Relaxed crystal structures

Cs4Bi2MnCl12 (R-3m), relaxed in r2SCAN+rVV10:
{"group": "R-3m", "cell": {"a": 7.464, "c": 36.652}, "sites": [["Cs", "6c", 0, 0, 0.1258], ["Cs", "6c", 0, 0, 0.3761], ["Bi", "6c", 0, 0, 0.2469], ["Mn", "3a", 0, 0, 0], ["Cl", "18h", 0.1579, 0.8421, 0.9607], ["Cl", "18h", 0.1664, 0.8336, 0.208]]}

MnO2 (R-3m), relaxed in r2SCAN+rVV10:
{"group": "R-3m", "cell": {"a": 2.85, "c": 13.261}, "sites": [["Mn", "3a", 0, 0, 0], ["O", "6c", 0, 0, 0.262]]}

NiMnO2 (R-3m), relaxed in r2SCAN+rVV10:
{"group": "R-3m", "cell": {"a": 3.03, "c": 14.612}, "sites": [["Mn", "3a", 0, 0, 0], ["Ni", "3b", 0, 0, 0.5], ["O", "6c", 0, 0, 0.2467]]}

Li2NiMn3O8 (R-3m), relaxed in r2SCAN+rVV10:
{"group": "R-3m", "cell": {"a": 5.689, "c": 14.328}, "sites": [["Li", "6c", 0, 0, 0.3797], ["Ni", "3a", 0, 0, 0], ["Mn", "9d", 0.5, 0, 0.5], ["O", "6c", 0, 0, 0.2376], ["O", "18h", 0.1522, 0.8478, 0.0942]]}

NiMn4O8 (R-3m), relaxed in r2SCAN+rVV10:
{"group": "R-3m", "cell": {"a": 5.714, "c": 15.095}, "sites": [["Mn", "3a", 0, 0, 0], ["Ni", "3b", 0, 0, 0.5], ["Mn", "9d", 0.5, 0, 0.5], ["O", "6c", 0, 0, 0.2313], ["O", "18h", 0.1549, 0.8451, 0.0985]]}

Mg3Mn4O8 (R-3m), relaxed in r2SCAN+rVV10:
{"group": "R-3m", "cell": {"a": 5.975, "c": 15.06}, "sites": [["Mn", "3a", 0, 0, 0], ["Mg", "9e", 0.5, 0, 0], ["Mn", "9d", 0.5, 0, 0.5], ["O", "6c", 0, 0, 0.2552], ["O", "18h", 0.153, 0.847, 0.0718]]}

Li3NiMn4O8 (R-3m), relaxed in r2SCAN+rVV10:
{"group": "R-3m", "cell": {"a": 5.913, "c": 14.57}, "sites": [["Mn", "3a", 0, 0, 0], ["Ni", "3b", 0, 0, 0.5], ["Li", "9e", 0.5, 0, 0], ["Mn", "9d", 0.5, 0, 0.5], ["O", "6c", 0, 0, 0.2571], ["O", "18h", 0.1575, 0.8425, 0.0947]]}

Li3Ni2Mn3O8 (R-3m), relaxed in r2SCAN+rVV10:
{"group": "R-3m", "cell": {"a": 5.876, "c": 14.339}, "sites": [["Ni", "3a", 0, 0, 0], ["Ni", "3b", 0, 0, 0.5], ["Li", "9e", 0.5, 0, 0], ["Mn", "9d", 0.5, 0, 0.5], ["O", "6c", 0, 0, 0.2572], ["O", "18h", 0.1569, 0.8431, 0.0927]]}

Li4Mn3CrO8 (R-3m), relaxed in r2SCAN+rVV10:
{"group": "R-3m", "cell": {"a": 5.89, "c": 14.071}, "sites": [["Cr", "3a", 0, 0, 0], ["Li", "3b", 0, 0, 0.5], ["Li", "9e", 0.5, 0, 0], ["Mn", "9d", 0.5, 0, 0.5], ["O", "6c", 0, 0, 0.257], ["O", "18h", 0.1526, 0.8474, 0.0894]]}

Cu2MgMn3O8 (R-3m), relaxed in r2SCAN+rVV10:
{"group": "R-3m", "cell": {"a": 5.771, "c": 14.479}, "sites": [["Cu", "6c", 0, 0, 0.375], ["Mg", "3a", 0, 0, 0], ["Mn", "9d", 0.5, 0, 0.5], ["O", "6c", 0, 0, 0.2384], ["O", "18h", 0.1516, 0.8484, 0.0944]]}

Cu2ZnMn3O8 (R-3m), relaxed in r2SCAN+rVV10:
{"group": "R-3m", "cell": {"a": 5.769, "c": 14.6}, "sites": [["Cu", "6c", 0, 0, 0.3732], ["Zn", "3a", 0, 0, 0], ["Mn", "9d", 0.5, 0, 0.5], ["O", "6c", 0, 0, 0.2381], ["O", "18h", 0.1529, 0.8471, 0.0957]]}

Zn2Mn3CrO8 (C2/m), relaxed in r2SCAN+rVV10:
{"group": "C2/m", "cell": {"a": 10.021, "b": 6.048, "c": 6.001, "beta": 126.45}, "sites": [["Zn", "4i", 0.3773, 0, 0.1237], ["Mn", "2a", 0, 0, 0], ["Mn", "4f", 0.25, 0.25, 0.5], ["Cr", "2c", 0, 0, 0.5], ["O", "4i", 0.2313, 0, 0.2346], ["O", "4i", 0.2463, 0, 0.717], ["O", "8j", 0.0147, 0.2292, 0.2751]]}
